Relaxed structures from a DFT study of these cases:
- the reaction O-H* + MoF6 → O-MoF5* + HF at a full inhibitor layer of (dimethylamino)trimethylsilane (bound by SiMe3(NMe2) + H* → SiC3H9* + C2H7N; 2.8 per nm²), less one molecule per cell, on amorphous SiO2 with 4.1 OH per nm²
- the reaction MoF6 → MoF5* + F* at a full inhibitor layer of (dimethylamino)trimethylsilane (bound by SiMe3(NMe2) + H* → SiC3H9* + C2H7N; 2.8 per nm²), less one molecule per cell, on amorphous SiO2 with 4.1 OH per nm²
- MoF6 adsorbed on a full inhibitor layer of (dimethylamino)trimethylsilane (bound by SiMe3(NMe2) + H* → SiC3H9* + C2H7N; 2.8 per nm²), less one molecule per cell, on amorphous SiO2 with 4.1 OH per nm²
- the reaction O-[C3H9Si]* + MoF6 → O-MoF5* + [C3H9Si]F at a full inhibitor layer of (dimethylamino)trimethylsilane (bound by SiMe3(NMe2) + H* → SiC3H9* + C2H7N; 2.8 per nm²), less one molecule per cell, on amorphous SiO2 with 4.1 OH per nm²
- the reaction MoF6 → MoF5* + F* at a full inhibitor layer of (dimethylamino)trimethylsilane (bound by SiMe3(NMe2) + H* → SiC3H9* + C2H7N; 2.8 per nm²) on amorphous SiO2 with 4.1 OH per nm²
- the reaction O-[C3H9Si]* + MoF6 → O-MoF5* + [C3H9Si]F at a full inhibitor layer of (dimethylamino)trimethylsilane (bound by SiMe3(NMe2) + H* → SiC3H9* + C2H7N; 2.8 per nm²) on amorphous SiO2 with 4.1 OH per nm²
- MoF6 adsorbed on a full inhibitor layer of (dimethylamino)trimethylsilane (bound by SiMe3(NMe2) + H* → SiC3H9* + C2H7N; 2.8 per nm²) on amorphous SiO2 with 4.1 OH per nm²
- the reaction O-H* + MoF6 → O-MoF5* + HF at a full inhibitor layer of (dimethylamino)trimethylsilane (bound by SiMe3(NMe2) + H* → SiC3H9* + C2H7N; 2.8 per nm²) on amorphous SiO2 with 4.1 OH per nm²

They can include metastable forms and reference structures, such as a clean host or a free molecule. Learned potentials proposed many of the starting structures, and made any amorphous part.

A slab (C12F6H44MoO60Si33), relaxed in r2SCAN+rVV10 with the first 34 atoms held:
156
Lattice="12.0481 0 0 -0.1842 12.0409 0 0 0 30" pbc="T T F"
H 6.495 8.504 6
H 1.397 2.37 6.221
H 5.891 4.253 6.189
H 11.44 11.547 6.235
O 0.269 11.591 6.618
O 0.771 2.226 6.933
O 8.161 3.645 7.092
H 10.633 4.226 7.212
Si 6.606 3.958 7.436
Si 6.571 8.685 7.449
Si 0.771 0.764 7.654
O 7.192 10.182 7.744
H 2.94 4.14 7.884
Si 9.444 3.98 8.027
O 5.941 2.668 8.148
O 7.549 7.546 8.092
O 5.076 8.57 8.086
O 2.237 0.405 8.21
O 6.488 5.182 8.481
O 9.145 0.083 8.704
O 11.695 0.874 8.784
O 9.067 5.368 8.81
O 3.884 10.753 8.875
O 9.703 2.679 8.951
Si 7.654 6.183 8.968
Si 7.948 10.878 9.001
Si 3.326 0.06 9.346
Si 10.2 1.178 9.301
Si 4.285 9.267 9.312
O 8.806 9.659 9.647
O 2.968 8.441 9.835
O 6.863 11.426 10.101
O 5.329 9.28 10.562
O 2.308 11.819 10.685
Si 2.96 4.32 9.329
O 4.458 1.183 9.667
Si 5.331 2.549 9.662
O 2.792 5.86 9.763
O 1.744 3.434 9.916
O 4.343 3.784 9.965
O 7.346 6.502 10.528
O 6.479 2.713 10.817
Si 2.91 7.104 10.77
O 10.159 0.913 10.889
O 11.564 3.004 11.086
Si 9.308 9.529 11.182
Si 1.084 3.192 11.362
O 10.825 10.003 11.424
O 4.284 7.127 11.632
O 9.09 8.028 11.7
Si 7.155 11.472 11.719
Si 10.379 2.218 11.816
O 9.021 3.132 11.786
O 1.709 7.001 11.875
Si 7.529 2.491 12.028
Si 7.74 7.166 11.952
Si 5.046 8.524 11.99
Si 2.071 0.365 12.111
O 7.782 0.914 12.11
O 1.852 1.963 12.084
O 8.361 10.484 12.056
O 1.116 4.479 12.293
O 6.509 8.083 12.538
O 0.493 11.731 12.495
Si 11.498 10.554 12.788
O 6.043 11.101 12.843
O 3.981 9.388 12.907
Si 1.499 5.841 13.003
O 8.142 6.053 13.032
O 3.061 11.967 13.128
O 10.847 1.794 13.281
O 0.278 9.255 13.338
O 7.166 2.937 13.546
H 9.448 3.924 13.573
F 2.889 5.478 13.663
O 10.398 11.222 13.792
Si 3.464 10.6 13.899
O 0.408 6.24 14.104
Si 10.409 0.697 14.408
O 9.637 4.389 14.397
Si 8.886 5.83 14.463
Si 6.09 11.324 14.485
Si 1.209 8.931 14.616
O 2.498 7.8 14.661
O 6.347 0.849 14.83
O 8.901 1.165 14.78
H 1.631 2.628 14.824
O 10.039 6.933 14.802
O 2.14 10.227 14.793
Si 7.494 1.981 14.861
H 0.142 3.572 15.019
O 4.605 10.908 14.969
F 4.79 5.97 15.175
O 7.212 10.479 15.248
Si 11.559 6.821 15.344
H 6.913 5.577 15.444
F 5.022 8.357 15.425
C 0.946 3.064 15.557
H 4.497 3.695 15.581
O 7.779 5.952 15.635
O 11.393 0.742 15.655
O 0.175 8.303 15.677
Mo 3.675 7.223 15.954
H 1.497 3.817 16.119
H 4.199 2.069 16.191
O 7.351 2.832 16.208
F 2.518 5.867 16.405
C 4.497 3.079 16.482
H 9.583 8.89 16.511
Si 0.219 1.75 16.645
H 2.189 0.253 16.707
O 11.658 5.976 16.692
H 8.17 7.839 16.702
Si 7.569 10.244 16.872
F 2.92 8.552 17.007
H 3.727 3.475 17.15
C 8.644 8.755 17.051
H 9.577 11.648 17.122
H 8.341 0.622 17.355
Si 6.144 3.035 17.353
H 10.299 3.024 17.383
C 1.519 0.692 17.451
H 5.147 10.585 17.475
C 8.566 11.671 17.534
F 4.529 6.871 17.56
H 6.614 5.475 17.723
C 11.055 2.415 17.888
H 5.704 8.963 17.859
C 5.996 10.014 17.853
H 0.879 11.912 18.012
H 5.942 0.657 18.063
H 2.13 1.273 18.147
H 8.878 8.636 18.113
C 6.528 4.571 18.321
Si 11.729 6.237 18.344
H 11.256 8.687 18.338
H 10.542 1.591 18.388
H 0.946 8.382 18.368
H 1.259 4.309 18.486
H 9.276 6.22 18.486
C 6.122 1.613 18.554
H 8.654 11.541 18.618
H 11.532 3.025 18.654
C -0.018 8.032 18.739
H 7.474 4.438 18.852
H 6.164 10.311 18.891
H 9.915 4.657 18.983
C 1.103 5.241 19.031
C 10.081 5.732 19.04
H 2.033 5.81 18.98
H 7.045 1.535 19.13
H 5.747 4.734 19.068
H 5.303 1.774 19.263
H -0.015 8.145 19.828
H 0.925 4.991 20.08
H 9.997 6.033 20.088

A slab (C12H44O60Si33), relaxed in r2SCAN+rVV10 with the first 34 atoms held:
149
Lattice="12.0481 0 0 -0.1842 12.0409 0 0 0 27.5" pbc="T T F"
H 6.495 8.504 6
H 1.397 2.37 6.221
H 5.891 4.253 6.189
H 11.44 11.547 6.235
O 0.269 11.591 6.618
O 0.771 2.226 6.933
O 8.161 3.645 7.092
H 10.633 4.226 7.212
Si 6.606 3.958 7.436
Si 6.571 8.685 7.449
Si 0.771 0.764 7.654
O 7.192 10.182 7.743
H 2.94 4.14 7.884
Si 9.444 3.98 8.027
O 5.941 2.668 8.148
O 7.549 7.546 8.092
O 5.076 8.57 8.086
O 2.237 0.405 8.21
O 6.488 5.182 8.481
O 9.145 0.083 8.704
O 11.695 0.874 8.784
O 9.067 5.368 8.81
O 3.884 10.753 8.875
O 9.703 2.679 8.951
Si 7.654 6.183 8.968
Si 7.948 10.878 9
Si 3.326 0.06 9.347
Si 10.2 1.178 9.301
Si 4.285 9.267 9.312
O 8.806 9.659 9.647
O 2.968 8.441 9.835
O 6.863 11.426 10.101
O 5.329 9.28 10.562
O 2.308 11.819 10.685
Si 3.011 4.298 9.33
O 3.02 5.893 9.468
O 4.469 1.162 9.659
Si 5.359 2.513 9.66
O 4.376 3.741 9.991
O 1.794 3.605 10.152
O 7.302 6.464 10.514
Si 2.858 7.024 10.577
O 6.533 2.616 10.78
O 10.347 1.098 10.904
Si 9.187 9.475 11.219
O 1.417 6.787 11.291
O 10.668 10.021 11.49
O 11.741 3.276 11.587
O 4.134 7.04 11.591
O 9.043 3.17 11.724
Si 1.31 3.32 11.675
O 9.014 7.959 11.732
Si 7.103 11.487 11.712
Si 10.451 2.364 11.926
Si 4.989 8.398 11.923
Si 7.608 2.452 11.978
Si 7.677 7.066 11.959
Si 1.985 0.297 12.124
O 7.926 0.87 12.092
O 8.162 10.352 12.094
O 1.977 1.93 12.215
O 0.292 11.852 12.344
O 6.418 7.943 12.526
O 1.742 4.575 12.646
O 5.853 11.293 12.724
Si 1.209 6.115 12.757
Si 11.381 10.646 12.796
O 4.014 9.262 12.882
O 8 5.895 13.005
O 0.238 9.412 13.338
O 2.717 11.616 13.25
O 10.699 1.824 13.418
O 11.758 6.085 13.383
O 7.098 2.871 13.46
O 1.943 7.21 13.726
O 10.303 11.279 13.848
Si 3.363 10.297 13.941
Si 1.143 8.512 14.331
O 9.429 4.183 14.424
Si 5.911 11.365 14.368
Si 10.229 0.726 14.502
Si 8.648 5.615 14.456
H 4.154 2.911 14.723
O 6.148 0.864 14.823
Si 7.314 1.984 14.821
O 9.71 6.813 14.807
O 8.712 1.158 14.92
H 4.711 4.584 14.856
Si 11.298 6.538 14.89
O 2.293 9.501 14.872
O 4.507 10.804 14.943
H 10.186 4.089 15.015
O 7.109 10.496 14.968
C 4.316 3.736 15.421
O 0.075 7.866 15.375
O 7.526 5.599 15.614
O 11.129 0.813 15.819
H 3.339 4.027 15.82
H 7.358 4.688 15.91
H 9.553 8.869 15.896
O 11.598 5.365 15.964
O 6.99 2.924 16.109
H 6.523 7.647 16.061
H 9.744 10.558 16.353
Si 7.403 9.93 16.508
H 1.386 10.894 16.534
C 9.222 9.633 16.598
H 2.046 1.536 16.819
Si 5.47 3.25 16.796
C 6.356 8.428 16.803
H 5.298 8.704 16.783
H 0.795 2.765 16.911
H -0.121 10.073 16.957
H 4.594 0.941 17.104
Si 11.909 0.502 17.238
C 0.54 10.9 17.22
C 1.151 1.841 17.367
H 7.58 0.16 17.539
H 10.642 3.11 17.455
H 5.95 5.594 17.511
Si 11.585 5.393 17.64
H 9.523 9.336 17.604
C 4.837 1.788 17.747
H 1.86 4.487 17.824
H 6.571 7.996 17.785
C 6.938 11.233 17.757
H 5.857 11.366 17.802
H 1.813 6.249 17.912
H 9.775 7.056 17.88
C 5.735 4.645 18.001
H 11.356 7.846 17.99
C 10.508 3.957 18.128
H 9.458 4.256 18.068
C 1.303 5.333 18.223
H 0.936 10.7 18.221
H 3.926 2.091 18.269
C 10.793 6.953 18.265
H 1.443 2.055 18.397
H 9.889 1.259 18.514
H 5.556 1.46 18.498
C 10.658 0.495 18.625
H 4.828 4.772 18.598
H 6.553 4.421 18.691
H 9.975 11.566 18.667
H 7.273 10.925 18.752
H 10.699 3.609 19.145
H 1.35 5.283 19.314
H 10.73 6.915 19.356
H 11.152 0.652 19.588

A slab (C12F6H44MoO60Si33), relaxed in r2SCAN+rVV10 with the first 34 atoms held:
156
Lattice="12.0481 0 0 -0.1842 12.0409 0 0 0 30" pbc="T T F"
H 6.495 8.504 6
H 1.397 2.37 6.221
H 5.891 4.253 6.189
H 11.44 11.547 6.235
O 0.269 11.591 6.618
O 0.771 2.226 6.933
O 8.161 3.645 7.092
H 10.633 4.226 7.212
Si 6.606 3.958 7.436
Si 6.571 8.685 7.449
Si 0.771 0.764 7.654
O 7.192 10.182 7.744
H 2.94 4.14 7.884
Si 9.444 3.98 8.027
O 5.941 2.668 8.148
O 7.549 7.546 8.092
O 5.076 8.57 8.086
O 2.237 0.405 8.21
O 6.488 5.182 8.481
O 9.145 0.083 8.704
O 11.695 0.874 8.784
O 9.067 5.368 8.81
O 3.884 10.753 8.875
O 9.703 2.679 8.951
Si 7.654 6.183 8.968
Si 7.948 10.878 9.001
Si 3.326 0.06 9.346
Si 10.2 1.178 9.301
Si 4.285 9.267 9.312
O 8.806 9.659 9.647
O 2.968 8.441 9.835
O 6.863 11.426 10.101
O 5.329 9.28 10.562
O 2.308 11.819 10.685
Si 3.014 4.306 9.328
O 3.019 5.898 9.487
O 4.473 1.162 9.664
Si 5.362 2.515 9.665
O 4.376 3.742 9.993
O 1.79 3.61 10.131
O 7.293 6.445 10.517
Si 2.831 7.034 10.59
O 6.532 2.629 10.801
O 10.343 1.097 10.903
Si 9.182 9.447 11.215
O 1.389 6.776 11.302
O 11.724 3.294 11.542
O 10.666 9.979 11.469
Si 1.289 3.329 11.646
O 4.103 7.08 11.602
O 8.998 7.933 11.726
Si 7.112 11.464 11.721
O 9.06 3.156 11.786
Si 10.477 2.348 11.936
Si 4.978 8.419 11.934
Si 7.625 2.425 11.98
Si 7.661 7.042 11.968
Si 1.952 0.312 12.095
O 7.949 0.85 12.051
O 8.174 10.334 12.103
O 1.95 1.94 12.185
O 0.256 11.862 12.231
O 6.404 7.932 12.524
O 1.724 4.565 12.634
H 4.239 4.634 12.745
Si 11.446 10.604 12.73
Si 1.186 6.104 12.777
O 5.912 11.289 12.799
O 4.032 9.304 12.907
O 7.986 5.87 13.019
O 0.379 9.396 13.174
O 2.638 11.621 13.237
O 10.82 1.794 13.406
O 7.13 2.759 13.5
H 5.807 4.717 13.524
O 11.766 6.031 13.464
C 4.753 4.956 13.65
H 4.654 6.037 13.722
O 1.96 7.198 13.717
Si 3.322 10.336 13.942
O 10.465 11.207 13.884
H 4.257 1.917 14.097
Si 1.162 8.516 14.28
Si 10.428 0.671 14.504
Si 8.57 5.706 14.527
Si 5.915 11.288 14.451
O 9.306 4.245 14.6
O 8.87 0.998 14.82
Si 7.502 1.827 14.78
H 2.662 2.21 14.785
O 9.683 6.87 14.788
Si 11.262 6.579 14.937
O 2.275 9.515 14.881
O 4.417 10.937 14.934
O 6.337 0.753 14.972
C 3.734 2.342 14.952
O 6.901 10.235 15.141
Si 4.091 4.144 15.166
H 5.512 7.606 15.249
O 0.031 7.948 15.28
H 9.836 4.106 15.397
H 1.725 4.776 15.502
O 7.459 5.934 15.661
O 11.284 0.841 15.84
H 4.007 1.76 15.833
H 6.712 5.338 15.812
H 2.83 6.096 15.933
C 2.681 5.018 15.965
O 7.418 2.767 16.143
O 11.535 5.554 16.147
C 5.306 8.075 16.213
H 4.289 8.472 16.206
F 5.295 4.327 16.263
H 2.218 0.228 16.36
H 10.846 10.001 16.422
H 8.722 8.265 16.505
Si 6.54 9.426 16.581
H 0.508 9.873 16.825
H 2.623 4.715 17.012
H 5.36 7.291 16.973
C 11.615 10.335 17.12
Si 11.95 0.145 17.207
C 1.698 0.619 17.238
H 1.855 1.698 17.271
H 1.662 7.321 17.285
C 8.145 8.809 17.252
F 9.497 3.386 17.501
H 4.845 11.036 17.466
H 8.745 9.643 17.623
H 0.061 3.282 17.651
F 8.257 1.017 17.778
Si 11.831 5.725 17.799
C 5.787 10.607 17.814
Mo 7.776 2.8 17.925
H 2.177 0.185 18.121
H 7.955 8.13 18.086
H 11.354 9.937 18.104
H 6.468 11.421 18.066
F 7.291 4.54 18.227
C 1.106 7.002 18.165
H 9.376 5.774 18.281
F 6.088 2.295 18.432
C 0.289 4.037 18.404
H 10.106 7.374 18.368
H 1.353 3.975 18.636
C 10.264 6.319 18.599
H 0.658 7.895 18.605
H 5.577 10.059 18.738
C 11.081 0.706 18.751
H 10.855 1.768 18.784
H 10.151 0.155 18.899
H 1.83 6.604 18.88
H 11.788 3.775 19.31
H 11.733 0.481 19.601
F 8.383 2.643 19.663
H 10.346 6.23 19.686

A slab (C9F5H35MoO60Si32), relaxed in r2SCAN+rVV10 with the first 34 atoms held:
142
Lattice="12.0481 0 0 -0.1842 12.0409 0 0 0 30" pbc="T T F"
H 6.495 8.504 6
H 1.397 2.37 6.221
H 5.891 4.253 6.189
H 11.44 11.547 6.235
O 0.269 11.591 6.618
O 0.771 2.226 6.933
O 8.161 3.645 7.092
H 10.633 4.226 7.212
Si 6.606 3.958 7.436
Si 6.571 8.685 7.449
Si 0.771 0.764 7.654
O 7.192 10.182 7.744
H 2.94 4.14 7.884
Si 9.444 3.98 8.027
O 5.941 2.668 8.148
O 7.549 7.546 8.092
O 5.076 8.57 8.086
O 2.237 0.405 8.21
O 6.488 5.182 8.481
O 9.145 0.083 8.704
O 11.695 0.874 8.784
O 9.067 5.368 8.81
O 3.884 10.753 8.875
O 9.703 2.679 8.951
Si 7.654 6.183 8.968
Si 7.948 10.878 9.001
Si 3.326 0.06 9.346
Si 10.2 1.178 9.301
Si 4.285 9.267 9.312
O 8.806 9.659 9.647
O 2.968 8.441 9.835
O 6.863 11.426 10.101
O 5.329 9.28 10.562
O 2.308 11.819 10.685
Si 3.006 4.305 9.329
O 3.029 5.899 9.473
O 4.474 1.16 9.664
Si 5.355 2.519 9.658
O 4.366 3.739 9.99
O 1.783 3.62 10.146
O 7.308 6.466 10.513
Si 2.855 7.028 10.583
O 6.536 2.657 10.772
O 10.336 1.091 10.903
Si 9.183 9.479 11.219
O 1.409 6.792 11.284
O 10.666 10.026 11.459
O 11.739 3.261 11.578
O 4.123 7.054 11.607
Si 1.305 3.326 11.668
O 9.013 7.968 11.743
Si 7.1 11.493 11.719
O 9.061 3.173 11.756
Si 10.462 2.343 11.936
Si 4.993 8.401 11.933
O 7.92 0.888 12.044
Si 7.614 2.467 11.958
Si 7.688 7.055 11.961
Si 1.977 0.317 12.107
O 8.168 10.366 12.102
O 1.992 1.946 12.203
O 0.269 11.899 12.275
O 6.423 7.926 12.528
O 1.712 4.579 12.645
Si 1.165 6.113 12.742
Si 11.439 10.637 12.731
O 5.886 11.33 12.784
O 4.043 9.28 12.907
O 8.053 5.862 12.971
O 0.376 9.429 13.169
O 2.672 11.608 13.236
O 11.692 6.103 13.32
O 10.736 1.786 13.42
O 7.098 2.849 13.462
O 1.907 7.179 13.738
Si 3.335 10.308 13.942
O 10.424 11.21 13.875
Si 1.132 8.523 14.273
Si 5.879 11.388 14.433
Si 10.291 0.658 14.489
O 9.305 4.125 14.547
Si 8.568 5.585 14.476
Si 7.401 1.896 14.739
O 8.717 0.977 14.755
O 6.158 0.895 14.907
Si 11.297 6.536 14.858
O 9.692 6.683 14.923
O 2.273 9.495 14.871
O 4.435 10.888 14.948
O 6.99 10.462 15.114
H 10.013 4.041 15.198
O -0.058 7.972 15.229
O 7.247 5.704 15.388
H 5.861 7.676 15.518
H 2.104 0.587 15.591
O 11.035 0.833 15.885
O 11.857 5.462 15.924
H 1.588 2.184 16.125
O 7.415 2.786 16.154
H 11.656 10.104 16.247
H 7.304 5.682 16.347
H 9.061 8.569 16.279
C 1.72 1.15 16.447
H 2.645 6.531 16.447
C 5.692 8.251 16.429
H 4.662 8.615 16.425
Si 6.871 9.681 16.595
Si 0.117 0.398 17.022
C 8.604 9.201 17.042
H 9.217 10.101 17.145
H 1.128 10.272 17.122
C 0.081 10.582 17.105
H 2.492 1.129 17.22
H 1.789 7.907 17.161
F 9.595 3.659 17.347
C 2.013 6.847 17.281
H 5.789 7.563 17.275
Si 0.489 5.782 17.434
H 5.212 11.261 17.558
H 1.939 3.811 17.732
F 8.621 1.257 17.834
Mo 7.95 2.968 17.877
C 6.18 10.859 17.865
H 0.243 3.395 17.978
F 7.368 4.731 18.016
H 10.915 7.564 17.967
H 8.635 8.666 17.995
H 11.643 10.18 17.997
H 6.854 11.692 18.062
C 0.996 4.157 18.158
H 2.608 6.738 18.193
C 11.228 6.632 18.446
F 6.34 2.417 18.556
H 10.345 6.001 18.569
C 11.559 0.974 18.687
H 11.135 1.976 18.7
H 6.029 10.329 18.81
H 10.786 0.288 19.04
H 1.132 4.247 19.238
H 0.329 0.95 19.413
H 11.601 6.883 19.442
F 8.598 3.043 19.607

A slab (C9F6H36MoO60Si32), relaxed in r2SCAN+rVV10 with the first 34 atoms held:
144
Lattice="12.0481 0 0 -0.1842 12.0409 0 0 0 27.5" pbc="T T F"
H 6.495 8.504 6
H 1.397 2.37 6.221
H 5.891 4.253 6.189
H 11.44 11.547 6.235
O 0.269 11.591 6.618
O 0.771 2.226 6.933
O 8.161 3.645 7.092
H 10.633 4.226 7.212
Si 6.606 3.958 7.436
Si 6.571 8.685 7.449
Si 0.771 0.764 7.654
O 7.192 10.182 7.743
H 2.94 4.14 7.884
Si 9.444 3.98 8.027
O 5.941 2.668 8.148
O 7.549 7.546 8.092
O 5.076 8.57 8.086
O 2.237 0.405 8.21
O 6.488 5.182 8.481
O 9.145 0.083 8.704
O 11.695 0.874 8.784
O 9.067 5.368 8.81
O 3.884 10.753 8.875
O 9.703 2.679 8.951
Si 7.654 6.183 8.968
Si 7.948 10.878 9
Si 3.326 0.06 9.347
Si 10.2 1.178 9.301
Si 4.285 9.267 9.312
O 8.806 9.659 9.647
O 2.968 8.441 9.835
O 6.863 11.426 10.101
O 5.329 9.28 10.562
O 2.308 11.819 10.685
Si 3.015 4.303 9.327
O 3.045 5.899 9.452
O 4.472 1.161 9.661
Si 5.357 2.515 9.658
O 4.375 3.74 9.991
O 1.797 3.62 10.15
O 7.285 6.456 10.514
Si 2.861 7.019 10.569
O 6.54 2.637 10.767
O 10.334 1.096 10.907
Si 9.21 9.475 11.211
O 1.414 6.775 11.257
O 11.737 3.271 11.549
O 10.69 10.014 11.495
O 4.138 7.039 11.586
O 9.041 3.182 11.748
Si 1.304 3.327 11.668
O 9.004 7.958 11.705
Si 7.114 11.471 11.72
Si 10.452 2.37 11.916
Si 7.662 7.079 11.943
Si 4.968 8.409 11.92
Si 7.601 2.458 11.971
Si 1.993 0.298 12.127
O 7.898 0.875 12.073
O 8.204 10.365 12.093
O 1.976 1.933 12.199
O 0.303 11.847 12.354
O 6.407 7.97 12.531
O 1.705 4.584 12.645
Si 1.176 6.132 12.733
Si 11.387 10.645 12.811
O 5.916 11.206 12.782
O 3.981 9.259 12.875
O 7.959 5.945 13.044
O 11.71 6.149 13.311
O 2.728 11.621 13.26
O 10.697 1.874 13.422
O 0.214 9.407 13.378
O 7.084 2.863 13.454
O 1.934 7.219 13.689
O 10.319 11.308 13.852
Si 3.345 10.286 13.957
Si 1.128 8.488 14.35
Si 5.931 11.307 14.428
Si 10.232 0.755 14.496
Si 8.324 6.157 14.618
H 4.375 3.504 14.653
O 9.681 7.044 14.694
O 6.104 0.833 14.81
O 8.683 1.123 14.829
Si 7.281 1.929 14.784
Si 11.213 6.559 14.829
H 1.89 1.885 14.91
H 5.256 5.024 14.864
H 6.628 7.574 14.857
O 2.268 9.497 14.889
O 4.515 10.738 14.955
O 7.116 10.5 15.147
H 0.804 3.257 15.203
C 4.673 4.26 15.385
O 8.712 4.794 15.387
O 7.092 6.899 15.365
O 0.09 7.793 15.384
C 1.38 2.463 15.685
H 8.048 4.151 15.717
H 3.759 4.734 15.748
O 11.056 0.869 15.853
H 10.544 4.81 15.924
O 11.368 5.318 15.851
O 7.066 2.882 16.077
H 2.15 2.945 16.291
H 9.938 10.086 16.289
F 2.042 6.126 16.548
H 9.211 8.493 16.48
H 1.394 11.337 16.54
Si 0.292 1.403 16.755
Si 5.648 3.503 16.774
Si 7.521 10.284 16.769
H 4.408 1.352 16.896
C 9.202 9.513 16.857
H 6.154 8.235 17.142
H 8.597 0.503 17.352
H 5.215 9.703 17.447
C 1.006 11.936 17.368
H 6.838 0.455 17.521
C 4.692 2.138 17.599
H 6.728 5.592 17.562
C 6.199 9.24 17.561
C 7.571 11.922 17.657
H 11.128 3.284 17.827
F 1.625 8.311 17.903
H 9.53 9.492 17.901
H 2.04 0.17 17.999
H 3.776 2.56 18.022
C 6.25 4.729 18.028
H 0.345 11.295 17.956
C 11.653 2.391 18.175
F 3.835 7.008 18.17
Mo 2.057 6.587 18.316
H 5.249 1.686 18.422
F 0.292 6.173 18.508
H 5.419 5.098 18.633
H 6.395 9.14 18.633
H 6.968 4.256 18.703
F 2.516 4.847 18.709
H 7.673 11.723 18.729
H 10.956 1.798 18.772
H 0.411 2.724 18.835
F 2.15 6.996 20.099

A slab (C9F6H36MoO60Si32), relaxed in r2SCAN+rVV10 with the first 34 atoms held:
144
Lattice="12.0481 0 0 -0.1842 12.0409 0 0 0 27.5" pbc="T T F"
H 6.495 8.504 6
H 1.397 2.37 6.221
H 5.891 4.253 6.189
H 11.44 11.547 6.235
O 0.269 11.591 6.618
O 0.771 2.226 6.933
O 8.161 3.645 7.092
H 10.633 4.226 7.212
Si 6.606 3.958 7.436
Si 6.571 8.685 7.449
Si 0.771 0.764 7.654
O 7.192 10.182 7.743
H 2.94 4.14 7.884
Si 9.444 3.98 8.027
O 5.941 2.668 8.148
O 7.549 7.546 8.092
O 5.076 8.57 8.086
O 2.237 0.405 8.21
O 6.488 5.182 8.481
O 9.145 0.083 8.704
O 11.695 0.874 8.784
O 9.067 5.368 8.81
O 3.884 10.753 8.875
O 9.703 2.679 8.951
Si 7.654 6.183 8.968
Si 7.948 10.878 9
Si 3.326 0.06 9.347
Si 10.2 1.178 9.301
Si 4.285 9.267 9.312
O 8.806 9.659 9.647
O 2.968 8.441 9.835
O 6.863 11.426 10.101
O 5.329 9.28 10.562
O 2.308 11.819 10.685
Si 3.014 4.302 9.327
O 3.043 5.898 9.453
O 4.472 1.16 9.661
Si 5.357 2.515 9.657
O 4.373 3.739 9.991
O 1.795 3.619 10.149
O 7.287 6.454 10.515
Si 2.862 7.019 10.569
O 6.541 2.637 10.764
O 10.337 1.098 10.907
Si 9.212 9.477 11.211
O 1.417 6.775 11.262
O 10.692 10.014 11.496
O 11.738 3.273 11.558
O 4.14 7.039 11.585
O 9.043 3.184 11.746
Si 1.306 3.326 11.669
O 9.007 7.959 11.704
Si 7.115 11.474 11.72
Si 10.452 2.37 11.917
Si 7.669 7.078 11.942
Si 4.972 8.407 11.92
Si 7.602 2.46 11.969
Si 1.994 0.296 12.128
O 7.901 0.877 12.071
O 8.203 10.366 12.092
O 1.974 1.931 12.2
O 0.307 11.838 12.365
O 6.411 7.965 12.531
O 1.716 4.582 12.644
Si 1.186 6.128 12.737
Si 11.384 10.64 12.818
O 5.918 11.213 12.785
O 3.99 9.259 12.877
O 7.978 5.948 13.044
O 11.725 6.14 13.326
O 2.737 11.624 13.256
O 10.691 1.871 13.424
O 7.08 2.867 13.449
O 0.199 9.396 13.392
O 1.946 7.219 13.69
O 10.308 11.307 13.848
Si 3.351 10.289 13.955
Si 1.136 8.486 14.352
Si 5.929 11.317 14.43
Si 10.221 0.753 14.495
Si 8.345 6.159 14.618
H 4.296 3.522 14.672
O 9.705 7.042 14.705
O 6.096 0.843 14.813
O 8.675 1.133 14.834
Si 7.273 1.94 14.784
H 5.247 5.008 14.785
Si 11.235 6.55 14.846
H 6.638 7.563 14.83
O 2.269 9.505 14.881
H 1.934 1.846 14.988
O 4.515 10.743 14.957
H 0.785 3.187 15.157
O 7.112 10.511 15.152
C 4.654 4.293 15.36
O 8.728 4.793 15.385
O 7.112 6.91 15.356
O 0.118 7.779 15.4
C 1.367 2.444 15.707
H 8.058 4.155 15.712
H 3.777 4.822 15.74
O 11.046 0.853 15.853
H 10.565 4.797 15.93
O 11.387 5.311 15.872
O 7.054 2.904 16.068
H 2.088 2.992 16.318
H 9.254 8.585 16.363
H 9.937 10.21 16.424
H 1.361 11.319 16.584
Si 0.266 1.392 16.773
Si 5.643 3.559 16.752
Si 7.497 10.285 16.777
H 4.41 1.407 16.943
F 2.033 6.179 16.869
C 9.192 9.546 16.87
H 6.129 8.222 17.107
H 8.504 0.53 17.357
C 0.973 11.928 17.405
H 6.799 5.626 17.485
H 5.198 9.687 17.46
H 6.75 0.42 17.554
C 4.686 2.22 17.618
C 6.181 9.216 17.551
C 7.505 11.919 17.675
H 11.096 3.281 17.822
F 1.934 8.585 17.798
H 9.466 9.395 17.918
H 2.006 0.165 18.036
H 3.762 2.649 18.02
C 6.251 4.817 17.97
H 0.307 11.296 17.998
C 11.595 2.377 18.178
F -0.095 7.026 18.231
H 5.241 1.803 18.461
H 5.411 5.267 18.504
Mo 1.702 6.919 18.509
H 6.39 9.089 18.617
H 10.866 1.785 18.738
H 6.904 4.349 18.711
H 7.631 11.723 18.744
H 0.328 2.692 18.875
F 3.496 6.831 18.89
F 1.49 5.227 19.185
F 1.462 7.634 20.179
